Relaxed surfaces of Cs24As2Sn7Te23 (P1)

Miller indices refer to the conventional cell with roughly a = 17.3 Å, b = 14.4 Å, c = 10.3 Å, alpha = 89.8°, beta = 97.1°, gamma = 90.1°. A slab's termination, or an adsorbate's site, needn't be the most stable one. Unless it was free, the lattice is the bulk crystal's, which may come from another functional.

A (010) slab (2 As, 24 Cs, 7 Sn and 23 Te atoms), relaxed in r2SCAN with the first 18 atoms held:
56
Lattice="10.4372 0 0 2.0959 17.5257 0 0 0 30.322" pbc="T T F"
Cs 7.499 7.286 12.426
Cs 10.412 10.513 12.469
Te 0.979 1.591 13.167
Te 6.369 16.175 13.359
Cs 3.644 8.951 13.905
Cs 7.858 0.033 13.979
Te 11.06 6.67 14.217
Te 6.852 10.881 14.181
Cs 3.679 3.931 14.963
Cs 3.639 13.594 14.964
Cs 8.903 3.886 15.625
Cs 9.045 13.653 15.611
Te 5.878 6.751 16.224
As 1.663 10.758 16.253
Cs 2.637 0.041 16.464
Cs 8.977 8.917 16.751
Te 6.185 1.477 17.082
Te 11.658 16.194 17.051
Cs 8.525 4.98 8.292
Cs 9.262 12.84 8.274
Te 6.85 15.693 8.922
Te 0.579 2.198 9.038
Cs 3.768 8.825 9.261
Cs 7.931 0.095 9.693
Te 7.329 10.119 9.792
Te 10.625 7.528 9.861
Cs 4.007 1.688 10.793
Cs 3.45 15.848 10.806
Te 3.483 12.03 11.332
As 10.478 3.23 11.382
Te 4.033 5.523 11.364
Sn 7.403 14.535 11.397
Sn 6.229 11.852 11.648
Te 7.844 3.413 11.668
Sn 1.308 5.825 11.691
Te 10.191 14.349 11.666
Cs 2.345 7.287 18.074
Cs 5.12 10.501 18.053
Sn 11.475 11.669 18.55
Te 2.428 3.372 18.723
Te 5 14.354 18.698
Sn 6.491 5.797 18.79
Sn 5.209 3.169 19.033
Te 8.73 12.019 19.045
Sn 2.183 14.407 18.972
Te 9.239 5.59 19.053
Cs 8.667 15.851 19.632
Cs 9.16 1.696 19.678
Te 5.415 7.568 20.588
Te 2.071 10.136 20.638
Cs 2.636 0.058 20.765
Cs 8.977 8.863 21.241
Te 12.048 15.588 21.439
Te 5.767 2.055 21.504
Cs 3.339 4.936 22.121
Cs 4.078 12.81 22.117

A (010) slab (2 As, 24 Cs, 7 Sn and 23 Te atoms), relaxed in r2SCAN with the first 18 atoms held:
56
Lattice="10.4372 0 0 2.0959 17.5257 0 0 0 30.3414" pbc="T T F"
Te 5.436 7.445 13.225
Te 2.097 10.307 13.298
Cs 2.699 0.034 13.526
Cs 9.006 8.857 13.809
Te 12.105 15.601 14.05
Te 5.787 2.13 14.091
Cs 2.725 5.028 14.711
Cs 4.866 12.663 14.685
Cs 7.879 5.025 15.382
Cs 10.072 12.688 15.378
Te 6.883 15.562 16.122
Te 0.577 2.252 16.275
Cs 3.77 8.837 16.355
Cs 7.946 0.032 16.572
Te 10.615 7.321 16.999
Te 7.362 10.222 16.965
Cs 4.159 1.593 17.905
Cs 3.342 15.871 17.9
Cs 9.837 13.509 8.124
Cs 8.259 3.999 8.167
Te 5.818 6.841 8.801
As 1.62 10.716 8.92
Cs 2.667 0.059 9.073
Cs 8.967 8.876 9.453
Te 6.226 1.349 9.732
Te 11.656 16.319 9.69
Cs 4.984 10.567 10.57
Cs 2.433 7.257 10.668
Sn 11.514 11.764 11.152
Te 5.032 14.404 11.248
Te 2.405 3.313 11.282
Sn 6.409 5.758 11.276
Sn 5.157 3.121 11.539
Sn 2.256 14.489 11.502
Te 9.189 5.552 11.564
Te 8.729 12.09 11.598
Cs 8.594 15.916 12.234
Cs 9.294 1.675 12.255
As 10.417 3.127 18.668
Te 4.011 5.44 18.665
Te 3.555 12.041 18.678
Sn 7.496 14.564 18.656
Te 7.803 3.315 18.947
Sn 1.23 5.703 18.947
Sn 6.343 11.873 18.92
Te 10.24 14.371 18.972
Cs 7.692 7.167 19.546
Cs 10.32 10.501 19.502
Te 0.999 1.391 20.331
Te 6.416 16.303 20.534
Cs 3.789 8.766 20.705
Cs 7.902 0.049 21.075
Te 11.067 6.745 21.442
Te 6.946 10.753 21.395
Cs 3.08 3.914 22.042
Cs 4.514 13.554 22.066

A (11-1) slab (4 As, 48 Cs, 14 Sn and 46 Te atoms), relaxed in r2SCAN with the first 52 atoms held:
112
Lattice="17.9695 0 0 4.8675 18.7892 0 0 0 32.1001" pbc="T T F"
Cs 7.965 0.514 12.41
Te 1.368 2.391 12.625
Cs 19.326 10.004 12.583
As 12.704 12.075 12.645
Sn 15.228 8.263 12.919
Sn 8.791 17.57 13.003
Sn 6.078 8.215 13.089
Sn 17.532 17.625 13.126
Cs 15.007 3.326 13.302
Cs 8.645 12.605 13.331
Te 13.092 6.708 13.838
Te 6.589 16.184 13.759
Cs 4.779 3.712 14.219
Cs 16.197 12.917 14.207
Te 3.698 7.589 14.379
Te 15.138 17.053 14.41
Cs 9.602 5.582 14.707
Cs 11.95 14.835 14.769
Cs 21.027 14.952 14.825
Cs 18.339 5.661 14.926
Te 7.954 9.1 14.932
Te 19.408 18.56 14.949
Te 10.069 18.735 15.14
Te 16.596 9.158 15.204
Cs 12.805 10.28 15.867
Cs 11.546 1.948 15.996
Cs 1.346 0.761 16.104
Cs 4.951 11.361 16.165
Te 19.153 12.345 16.954
Te 16.333 2.956 17.145
Te 7.806 2.912 17.157
Te 9.769 12.436 17.184
Cs 5.902 6.559 17.251
Cs 14.66 6.58 17.316
Cs 17.369 15.83 17.256
Cs 8.156 15.959 17.38
Te 2.626 4.492 17.717
Te 14.041 13.917 17.749
Cs 19.473 8.598 17.916
Cs 12.993 17.829 17.895
Te 4.696 14.74 18.301
Te 11.013 5.343 18.408
Cs 9.159 8.948 18.754
Cs 20.704 18.12 18.824
Sn 18.198 3.874 18.993
Sn 11.651 13.319 19.018
As 9.052 3.891 19.223
Sn 20.272 13.603 19.228
Te 11.656 0.281 19.4
Te 5.054 9.52 19.478
Cs 4.893 2.133 19.648
Cs 16.479 11.673 19.636
Cs 18.279 17.212 8.231
Cs 16.895 8.796 8.503
Te 13.179 9.181 9.101
Cs 17.843 3.134 9.315
Te 3.519 9.333 9.336
Cs 11.212 12.414 9.309
Te 6.618 18.606 9.305
Te 15.105 18.663 9.298
Cs 8.415 3.356 9.401
Cs 20.112 12.773 9.598
Te 14.436 1.619 9.809
Te 7.819 11.008 9.782
Cs 13.308 5.481 10.19
Cs 6.911 14.777 10.179
Te 16.569 11.843 10.465
Te 4.909 2.359 10.594
Cs 3.262 5.887 10.907
Sn 5.502 10.227 11.046
Cs 14.581 15.093 11.009
Sn 12.071 0.866 11.118
As 3 0.813 11.317
Sn 14.208 10.547 11.333
Te 10.42 16.029 11.436
Te 16.918 6.419 11.46
Cs 10.295 8.713 11.726
Te 18.542 15.484 11.722
Te 7.071 5.928 11.877
Cs 21.711 18.072 11.871
Te 10.998 3.121 12.257
Te 4.587 12.477 12.407
Te 13.167 9.076 19.67
Te 6.732 18.376 19.847
Cs 14.012 3.425 20.217
Te 10.67 15.598 20.23
Te 17.19 6.034 20.377
Te 7.459 5.448 20.547
Cs 7.533 12.943 20.465
As 18.815 15.159 20.613
Sn 3.319 11.328 20.799
Sn 9.986 1.857 20.947
Sn 0.82 1.844 20.994
Cs 3.15 6.363 21.13
Sn 12.229 11.306 21.054
Cs 14.479 15.69 21.202
Te 7.815 0.371 21.545
Te 19.209 9.658 21.703
Cs 4.351 16.033 21.91
Cs 10.886 6.756 21.983
Te 16.43 1.129 22.291
Te 9.909 10.501 22.316
Cs 15.611 8.775 22.483
Cs 18.003 18.216 22.681
Te 2.651 2.859 22.801
Te 14.187 12.207 22.787
Cs 9.272 18.123 22.752
Te 11.374 3.014 22.967
Cs 6.514 9.204 22.959
Te 4.582 12.373 23.064
Cs 18.714 12.896 23.48
Cs 17.416 4.297 23.888

A (111) slab (4 As, 48 Cs, 14 Sn and 46 Te atoms), relaxed in r2SCAN with the first 44 atoms held:
112
Lattice="17.9381 0 0 7.2836 20.2776 0 0 0 30.7066" pbc="T T F"
Cs 14.314 8.891 12.493
Te 17.079 11.66 12.523
Cs 8.817 18.986 12.481
Te 4.4 1.485 12.611
Cs 9.905 2.897 12.726
Cs 22.25 13.204 12.732
Cs 18.815 2.914 12.873
Cs 13.582 13.13 12.872
Te 20.247 16.519 13.323
Te 7.638 6.535 13.442
Te 11.649 16.439 13.548
Te 16.95 6.324 13.617
Te 20.917 9.963 14.134
Te 10.855 10.564 14.185
Te 15.55 20.111 14.151
Te 16.351 0.365 14.37
Cs 14.1 3.582 14.735
Cs 2.815 6.227 14.796
Cs 8.718 13.979 14.752
Cs 15.44 16.4 15.015
Cs 19.715 19.981 15.06
Cs 7.03 9.978 15.17
Cs 6.464 3.189 15.536
Cs 18.977 13.474 15.574
Cs 10.749 6.91 15.807
Cs 23.156 17.067 15.828
Cs 17.342 9.523 15.893
Cs 12.09 19.472 15.984
Te 15.095 12.713 16.298
Te 2.542 2.649 16.377
Te 5.215 13.316 16.51
Te 10.498 3.204 16.569
Te 14.507 6.834 17.073
Te 9.112 17.025 17.115
Te 5.691 6.577 17.424
Te 18.445 16.873 17.37
Cs 17.87 0.057 17.82
Cs 12.578 10.259 17.785
Cs 16.411 20.187 17.923
Cs 3.747 10.166 17.954
Te 14.355 1.492 18.124
Te 9.101 11.7 18.081
Cs 17.141 4.257 18.177
Cs 11.993 14.579 18.263
Cs 12.426 7.691 8.439
Cs 6.978 17.934 8.406
Cs 16.789 11.227 8.741
Cs 5.336 13.629 8.856
Te 21.214 16.832 8.872
Cs 3.23 1.294 9.029
Cs 10.975 3.145 8.997
Te 8.641 6.783 8.971
Te 16.305 7.624 9.306
Te 10.98 17.855 9.277
Te 7.844 1.169 9.795
Te 20.5 11.22 9.76
Te 17.276 0.9 10.023
Te 11.709 10.899 10.128
Cs 15.454 4.143 10.535
Cs 18.555 14.656 10.527
Cs 5.987 4.391 10.618
Cs 10.107 14.437 10.555
Te 2.424 5.727 10.715
Te 15.049 15.943 10.7
Cs 5.197 8.571 10.787
Cs 17.969 18.843 10.841
Sn 18.21 7.333 11.323
Sn 12.884 17.531 11.276
Sn 22.119 17.487 11.433
Sn 9.498 7.212 11.514
As 13.008 1.502 11.646
Te 7.782 11.439 11.556
Te 6.585 15.969 11.704
Sn 15.164 0.186 11.806
As 9.959 10.024 11.822
Te 11.931 5.965 11.855
Sn 19.214 10.013 11.928
Sn 13.864 20.191 11.926
Sn 6.91 13.278 18.737
Sn 12.221 3.112 18.755
Sn 3.475 2.977 18.917
Te 19.647 7.129 18.891
Sn 16.029 13.307 18.898
As 14.184 17.508 19.035
Te 18.348 11.649 19.136
Te 5.871 1.68 19.19
As 3.939 5.804 19.213
Sn 13.232 5.785 19.347
Sn 16.394 16.296 19.261
Sn 7.871 15.951 19.389
Cs 8.372 4.558 19.9
Te 11.106 7.439 19.947
Cs 20.75 14.662 19.903
Te 23.613 17.502 19.948
Cs 7.562 8.753 20.058
Cs 20.117 18.804 20.142
Cs 10.86 18.949 20.109
Cs 15.8 8.993 20.186
Te 1.612 2.147 20.739
Te 14.067 12.266 20.67
Te 10.992 1.918 20.949
Te 5.678 11.996 20.877
Te 15.134 5.499 21.373
Te 9.728 15.623 21.418
Te 4.792 6.411 21.569
Cs 20.636 9.878 21.746
Cs 10.171 11.931 21.684
Te 17.547 16.482 21.8
Cs 15.482 19.721 21.802
Cs 14.844 1.844 21.861
Cs 13.792 15.575 22.245
Cs 18.953 5.419 22.277

A (-111) slab (4 As, 48 Cs, 14 Sn and 46 Te atoms), relaxed in r2SCAN with the first 55 atoms held:
112
Lattice="17.9381 0 0 -4.8306 18.7988 0 0 0 32.2271" pbc="T T F"
Te -1.587 10.932 12.409
Cs 1.534 8.422 12.526
Cs 8.257 17.858 12.499
Te 1.752 1.011 12.684
Te 8.267 10.429 12.687
Sn 5.685 6.636 12.97
Sn 14.842 6.775 13.035
Sn 12.212 16.053 13.013
Sn 3.45 16.115 13.19
Cs 5.803 1.83 13.319
Cs 12.432 11.059 13.357
Te 7.875 5.179 13.789
Te -3.583 14.569 13.87
Cs 16.116 2.11 14.126
Cs 4.807 11.463 14.331
Te -0.729 6.027 14.402
Te 5.857 15.603 14.38
Cs 11.352 4.049 14.73
Cs -0.068 13.435 14.802
Cs 2.521 4.122 14.908
Te 1.581 17.13 14.932
Te 12.963 7.541 14.979
Cs 9.128 13.424 14.982
Te 4.365 7.667 15.182
Te 10.893 17.135 15.206
Cs -3.243 17.996 16.018
Cs 9.523 0.414 16.114
Cs 8.157 8.789 16.128
Cs -2.066 9.841 16.113
Te 1.829 10.82 16.949
Te 13.28 1.356 16.963
Cs 14.966 5.012 17.201
Te 11.162 10.925 17.227
Cs 6.298 5.074 17.346
Cs 3.848 14.301 17.329
Te 4.464 1.469 17.383
Cs 12.758 14.427 17.407
As 6.908 12.524 17.749
Te 0.498 2.894 17.88
Cs 1.435 7.074 17.855
Cs 8.043 16.298 18.046
Te 9.796 3.885 18.277
Te -1.657 13.33 18.36
Cs 11.694 7.401 18.762
Sn 9.088 11.94 18.864
Cs 0.407 16.679 18.854
As 2.711 2.32 19.11
Sn 11.942 2.412 19.161
Sn 0.519 11.853 19.163
Te 15.87 8.033 19.47
Te 4.441 17.496 19.486
Cs 4.71 10.192 19.576
Cs 15.914 0.611 19.667
Te 7.812 7.492 19.81
Te -3.515 17 19.8
Cs 13.796 6.616 8.224
Cs 10.833 16.623 8.31
Te 7.949 7.656 9.089
Te -3.453 17.004 9.107
Cs 3.301 1.569 9.321
Te -0.809 7.787 9.333
Cs 9.863 10.865 9.303
Cs 0.959 11.16 9.465
Te 5.752 17.223 9.537
Cs 12.243 1.883 9.601
As 12.943 9.551 9.953
Te 1.854 18.78 9.952
Cs 7.493 4.021 10.141
Cs 14.12 13.118 10.24
Te 15.886 0.905 10.37
Te 4.413 10.306 10.556
Cs -0.189 4.369 10.916
Sn 15.137 8.893 10.966
Cs 6.283 13.595 10.955
Sn 6.565 8.745 11.199
As 3.992 18.074 11.211
Sn 13.164 18.135 11.263
Te 10.516 14.468 11.44
Te 4.002 4.908 11.528
Te 13.796 4.513 11.707
Cs -0.687 16.41 11.764
Cs 10.661 7.275 11.862
Te 2.498 13.959 11.861
Te 9.709 1.427 12.351
Te 3.607 4.496 20.134
Cs 13.485 11.283 20.285
Cs 6.929 2.079 20.422
Te 10.35 13.892 20.51
Te 2.199 13.55 20.636
Te 13.619 4.048 20.713
Sn 11.006 0.325 20.911
Sn -0.356 9.746 20.929
Sn 8.78 9.84 20.936
Sn 2.178 0.404 21.166
Cs -0.087 4.927 21.22
Cs 6.354 14.082 21.152
Te 1.811 8.211 21.601
Te 8.266 17.521 21.769
Cs 10.029 5.24 21.925
Cs -1.254 14.509 22.02
Te 11.104 8.959 22.312
Te -0.282 18.563 22.329
Cs 11.89 16.601 22.548
Cs 5.221 7.307 22.669
Te 0.216 1.405 22.772
Cs 14.466 7.554 22.889
Te 6.927 10.675 22.857
Cs 3.021 16.886 22.898
Te -1.739 10.837 23.04
Te 9.753 1.474 23.091
Cs 13.508 1.808 23.789
Cs 10.124 12.078 23.951

A (1-10) slab (2 As, 24 Cs, 7 Sn and 23 Te atoms), relaxed in r2SCAN with the first 24 atoms held:
56
Lattice="10.4372 0 0 2.0689 22.8237 0 0 0 26.6859" pbc="T T F"
Te 1.641 8.016 11.244
Te 2.691 19.262 11.172
Cs 4.768 9.856 12.095
Cs 11.348 11.935 12.089
Cs 10.412 0.51 12.289
Te 3.501 2.43 12.402
Cs 5.713 21.214 12.393
Te 4.489 13.861 12.481
Sn 6.247 2.082 12.565
Sn 7.245 13.51 12.606
Te 6.856 6.659 12.811
Te 7.947 18.039 12.766
Te 8.921 22.521 13.84
Te 7.856 11.105 13.871
Sn 7.447 4.25 14.062
Sn 8.535 15.657 14.066
Te 10.196 3.909 14.218
Te 11.284 15.275 14.188
Cs 3.315 5.759 14.375
Cs 10.015 7.905 14.434
Cs 4.411 17.278 14.609
Cs 11.046 19.366 14.557
As 3.732 21.099 15.353
Te 2.646 9.801 15.627
Cs 4.952 12.516 8.239
Te 1.41 11.437 8.348
Cs 3.956 1.155 8.427
Te 0.381 0.048 8.487
Te 5.238 8.826 8.47
Sn 2.433 8.887 8.628
Te 6.332 20.271 8.638
Sn 3.565 20.387 8.743
Cs 8.727 9.684 9.844
Te 7.318 2.128 10.034
Cs 4.649 5.415 10.002
Te 8.239 13.53 10.037
Cs 5.677 16.763 10.045
Cs 9.779 21.088 10.02
Cs 9.813 4.964 10.581
Cs 10.836 16.266 10.551
Cs 3.826 1.303 16.015
Cs 5.023 12.809 16.09
Cs 9.111 0.943 16.6
Te 6.381 4.136 16.601
Cs 10.138 12.351 16.615
Cs 6.031 8.026 16.689
Te 7.569 15.67 16.65
Cs 7.183 19.536 16.709
Sn 2.941 20.086 17.448
As 1.832 8.894 18.014
Te 9.623 8.873 18.043
Te 2.748 6.477 18.074
Cs 9.745 5.204 18.226
Cs 10.969 16.613 18.343
Te 10.778 20.376 18.298
Te 4.134 17.919 18.506

A (01-1) slab (4 As, 48 Cs, 14 Sn and 46 Te atoms), relaxed in r2SCAN with the first 52 atoms held:
112
Lattice="17.6506 0 0 1.2322 17.9272 0 0 0 32.6775" pbc="T T F"
Te 17.824 4.877 12.498
Sn 2.333 11.76 12.507
Cs 9.511 10.426 12.676
Cs 16.67 8.455 12.768
Cs 4.478 16.344 12.859
Cs 17.275 17.667 13
Te 1.36 14.211 13.378
Cs 8.826 2.745 13.637
Te 12.776 1.976 13.766
As 5.518 4.899 13.845
Te 13.315 10.485 13.757
Te 6.606 12.882 13.794
Te 9.701 6.875 14.578
Te 2.167 9.891 14.55
Cs 5.961 8.937 14.696
Te 9.591 16.847 14.672
Te 1.504 1.274 14.82
Te 14.827 15.574 14.968
Cs 16.043 3.428 15.547
Cs 16.654 12.165 15.48
Cs 5.329 1.41 15.619
Cs 11.704 13.517 15.632
Sn 12.637 0.116 15.829
Cs 2.467 5.007 15.916
Te 14.701 7.176 15.967
As 13.176 9.246 16.043
Sn 10.523 8.476 16.635
Te 9.1 10.782 16.687
Cs 3.835 12.785 16.668
Sn 11.15 17.684 16.769
Cs 12.057 4.32 16.884
Cs 7.077 5.547 16.983
Cs 18.475 16.448 16.991
Cs 7.766 14.413 17.085
Te 8.996 2.22 17.659
Te 4.616 16.508 17.815
Te 14.196 0.982 17.92
Cs 17.885 8.815 17.897
Te 14.085 10.794 17.919
Te 4.006 7.945 18.061
Te 17.231 4.921 18.805
Te 18.352 12.898 18.8
Te 11.037 15.811 18.818
Cs 14.911 15.078 18.944
Te 10.516 7.196 19.067
Te 4.779 3.609 19.232
Cs 6.477 0.157 19.651
Cs 7.168 9.344 19.82
Cs 1.766 1.373 19.909
Cs 14.314 7.358 19.937
Sn 3.841 6.069 20.097
Te 5.907 12.899 20.095
Te 10.553 16.566 8.407
Cs 8.543 11.767 8.531
Cs 3.982 0.386 8.695
Cs 8.042 2.221 8.651
Sn 11.844 6.017 8.667
Sn 12.697 14.86 8.685
Cs 0.6 4.549 8.783
Te 14.623 6.195 9.148
Cs 13.981 10.011 9.061
Te 4.559 4.314 9.317
Cs 1.363 14.701 9.447
Te 15.101 16.16 9.399
Te 10.651 8.412 9.471
Te 5.257 14.092 9.633
Cs 14.256 2.327 9.921
Te 0.687 0.984 10.305
Te 10.847 3.988 10.379
Te 18.337 10.935 10.428
Te 6.145 9.763 10.749
Te 11.893 12.989 10.684
Cs 7.682 6.302 10.872
Cs 8.539 15.224 11.371
Cs 3.187 7.392 11.467
Sn 5.079 12.149 11.603
Te 6.01 0.947 11.755
Cs 15.497 13.334 11.815
Sn 4.653 3.421 11.981
Cs 12.351 17.016 11.954
Sn 1.811 2.597 12.359
Cs 12.838 6.465 12.536
Cs 10.851 11.955 19.746
Sn 4.692 15.432 20.415
Cs 11.415 0.954 20.6
Cs 8.348 4.426 20.75
Sn 1.866 14.573 20.796
Te 17.787 16.788 20.898
Sn 1.092 5.646 21.006
Cs 15.332 2.473 21.161
Cs 3.057 10.248 21.282
Cs 16.27 11.492 21.817
Te 17.594 7.971 21.971
Te 11.987 4.555 22.066
Te 5.491 6.861 22.195
As 5.602 16.835 22.312
Te 13.041 13.813 22.554
Cs 9.492 15.749 22.709
Te 0.975 3.67 22.974
Cs 4.881 3.032 23.121
Cs 9.959 7.603 23.239
Te 8.939 1.728 23.296
Te 9.296 11.512 23.414
Te 1.621 13.432 23.358
Sn 11.965 11.55 23.499
Te 13.433 9.354 23.667
Cs 5.5 13.468 23.782
Cs 2.469 17.449 23.834
Te 13.115 1.13 24.042
As 11.218 2.902 24.038
Cs 15.416 5.56 24.13
Cs 16.007 15.685 24.069

A (01-1) slab (4 As, 48 Cs, 14 Sn and 46 Te atoms), relaxed in r2SCAN with the first 52 atoms held:
112
Lattice="17.6506 0 0 1.2322 17.9272 0 0 0 32.6775" pbc="T T F"
Te 17.824 4.877 12.498
Sn 2.333 11.76 12.507
Cs 9.511 10.426 12.676
Cs 16.67 8.455 12.768
Cs 4.478 16.344 12.859
Cs 17.275 17.667 13
Te 1.36 14.211 13.378
Cs 8.826 2.745 13.637
Te 12.776 1.976 13.766
As 5.518 4.899 13.845
Te 13.315 10.485 13.757
Te 6.606 12.882 13.794
Te 9.701 6.875 14.578
Te 2.167 9.891 14.55
Cs 5.961 8.937 14.696
Te 9.591 16.847 14.672
Te 1.504 1.274 14.82
Te 14.827 15.574 14.968
Cs 16.043 3.428 15.547
Cs 16.654 12.165 15.48
Cs 5.329 1.41 15.619
Cs 11.704 13.517 15.632
Sn 12.637 0.116 15.829
Cs 2.467 5.007 15.916
Te 14.701 7.176 15.967
As 13.176 9.246 16.043
Sn 10.523 8.476 16.635
Te 9.1 10.782 16.687
Cs 3.835 12.785 16.668
Sn 11.15 17.684 16.769
Cs 12.057 4.32 16.884
Cs 7.077 5.547 16.983
Cs 18.475 16.448 16.991
Cs 7.766 14.413 17.085
Te 8.996 2.22 17.659
Te 4.616 16.508 17.815
Te 14.196 0.982 17.92
Cs 17.885 8.815 17.897
Te 14.085 10.794 17.919
Te 4.006 7.945 18.061
Te 17.231 4.921 18.805
Te 18.352 12.898 18.8
Te 11.037 15.811 18.818
Cs 14.911 15.078 18.944
Te 10.516 7.196 19.067
Te 4.779 3.609 19.232
Cs 6.477 0.157 19.651
Cs 7.168 9.344 19.82
Cs 1.766 1.373 19.909
Cs 14.314 7.358 19.937
Sn 3.841 6.069 20.097
Te 5.907 12.899 20.095
Te 10.535 16.615 8.407
Cs 8.494 11.799 8.512
Cs 8.01 2.257 8.648
Cs 3.984 0.367 8.694
Sn 11.874 6.052 8.704
Sn 12.667 14.912 8.69
Cs 0.629 4.545 8.784
Cs 14.015 10.029 9.105
Te 14.641 6.208 9.168
Te 4.561 4.336 9.316
Te 10.653 8.438 9.428
Te 15.086 16.164 9.379
Cs 1.367 14.69 9.456
Te 5.26 14.1 9.629
Cs 14.282 2.337 9.98
Te 0.695 0.988 10.302
Te 10.854 4.003 10.338
Te 18.329 10.939 10.426
Te 11.875 12.999 10.625
Te 6.146 9.769 10.735
Cs 7.693 6.321 10.899
Cs 8.538 15.24 11.386
Cs 3.177 7.416 11.466
Sn 5.08 12.154 11.604
Te 6.005 0.963 11.746
Cs 15.48 13.342 11.827
Sn 4.638 3.425 11.975
Cs 12.359 17.001 11.998
Sn 1.803 2.596 12.367
Cs 12.848 6.438 12.58
Cs 10.952 11.566 19.943
Sn 4.646 15.4 20.399
Cs 11.407 0.93 20.627
Cs 8.327 4.444 20.766
Sn 1.831 14.576 20.802
Te 17.788 16.812 20.881
Sn 1.094 5.66 21.004
Cs 15.293 2.521 21.219
Cs 3.072 10.278 21.302
Te 17.635 8.026 21.892
Cs 16.2 11.503 21.857
Te 11.923 4.588 22.063
Te 5.482 6.874 22.191
As 5.543 16.84 22.285
Te 13.028 13.81 22.36
Cs 9.604 15.646 22.71
Te 0.931 3.717 22.989
Cs 4.857 3.075 23.142
Te 8.878 1.716 23.259
Cs 9.866 7.706 23.318
Te 13.262 9.35 23.292
Te 9.226 11.608 23.429
Te 1.625 13.457 23.358
Sn 11.958 11.702 23.808
Cs 5.598 13.444 23.793
Cs 2.413 17.424 23.864
As 11.137 2.926 24.021
Cs 15.848 15.69 24.009
Te 13.045 1.171 24.067
Cs 15.33 5.863 24.105

A (210) slab (4 As, 48 Cs, 14 Sn and 46 Te atoms), relaxed in r2SCAN with the first 50 atoms held:
112
Lattice="10.4372 0 0 2.15 34.0593 0 0 0 30.6171" pbc="T T F"
Te 1.405 6.353 12.432
As 10.495 23.448 12.537
Cs 2.369 31.298 12.455
Te 7.915 23.805 12.554
Sn 4.151 6.569 12.75
Cs 2.699 17.432 12.658
Cs 6.883 0.676 12.753
Cs 1.543 10.262 12.985
Te 5.239 4.085 13.204
Cs 6.949 10.847 13.267
Cs 6.487 15.446 13.405
Cs 4.159 21.99 13.572
Te 5.463 33.509 13.663
Cs 3.706 26.828 13.757
Cs 1.647 2.849 14.078
Cs 8.93 27.373 14.136
Sn 6.493 31.01 14.14
Te 2.919 13.831 14.184
Cs 7.946 20.044 14.226
Cs 8.316 6.538 14.346
Sn 10.564 14.109 14.339
Te 9.242 31.191 14.499
Te 10.009 16.874 14.608
Te 11.443 24.085 14.842
Te 4.756 8.196 14.91
Te 8.492 2.623 15.71
Te 4.788 18.632 15.707
As 10.005 9.91 16.081
Te 2.447 29.722 16.159
Cs 1.548 6.967 16.424
Sn 9.414 12.332 16.429
Te 6.669 13.02 16.429
Cs 11.683 20.316 16.355
Sn 5.203 29.899 16.486
Cs 2.752 33.541 16.501
Cs 7.885 23.981 16.595
Cs 5.756 0.056 16.848
Te 6.212 27.384 16.952
Cs 5.403 4.843 17.092
Cs 3.033 11.351 17.205
Cs 2.77 15.91 17.455
Te 4.3 22.738 17.464
Cs 7.976 16.517 17.789
Cs 6.881 9.391 17.916
Sn 5.378 20.24 17.894
Cs 2.664 26.116 17.866
Sn 9.608 3.455 18.035
Te 1.877 2.978 18.118
Cs 9.306 29.631 18.122
Te 8.127 20.447 18.207
Cs 2.245 27.918 7.89
Te 4.696 6.187 8.198
Te 10.514 24.406 8.158
As 12.208 31.421 8.711
Cs 1.353 7.948 8.933
Te 2.097 17.453 8.936
Sn 4.92 17.564 8.9
Cs 2.897 21.179 8.903
Te 6.467 0.287 8.979
Cs 7.439 11.635 9.039
Sn 11.252 33.604 9.169
Cs 8.231 21.524 9.419
Te 6.008 15.081 9.535
Cs 7.666 4.192 9.814
Cs 5.016 32.892 9.79
Cs 7.484 26.378 9.869
Cs 3.117 3.405 10.069
Cs 2.578 13.758 10.145
Te 4.15 10.256 10.155
Sn 5.32 7.757 10.357
Cs 8.981 30.698 10.439
Sn 11.678 25.011 10.545
Cs 9.127 16.971 10.595
Te 3.952 24.588 10.554
Te 8.067 8.005 10.693
Te 10.366 1.342 10.825
Te 5.746 19.252 11.084
Te 11.11 27.626 11.203
Te 9.544 13.333 11.834
Te 5.825 29.41 11.944
Te 11.055 20.965 12.024
Te 8.938 6.038 18.628
Te 5.836 31.522 18.662
Te 10.45 13.518 18.778
Te 9.634 25.761 19.531
Te 11.036 33.384 19.518
Te 3.826 7.593 19.567
Te 1.455 18.814 19.948
As 8.431 1.842 20.013
Cs 10.801 9.867 19.959
Te 5.859 2.191 20.119
Cs 2.708 29.952 20.127
Sn 4.193 19.109 20.301
Cs 6.94 13.121 20.484
Te 5.379 16.617 20.615
Cs 6.327 23.74 20.618
Cs 2.067 0.358 20.793
Cs 1.785 22.767 20.784
Cs 6.712 28.059 20.836
Te 3.475 11.787 21.066
Cs 1.324 5.32 21.181
Te 3.228 26.51 21.499
Cs 2.047 15.255 21.641
Cs 6.694 5.708 21.708
Sn 4.623 9.349 21.678
Te 7.417 9.465 21.727
Cs 8.149 19.038 21.753
Sn 10.83 26.774 21.958
Te 10.021 29.539 21.957
Te 9.43 2.399 22.327
Te 4.805 20.784 22.371
Cs 9.329 33.149 22.716
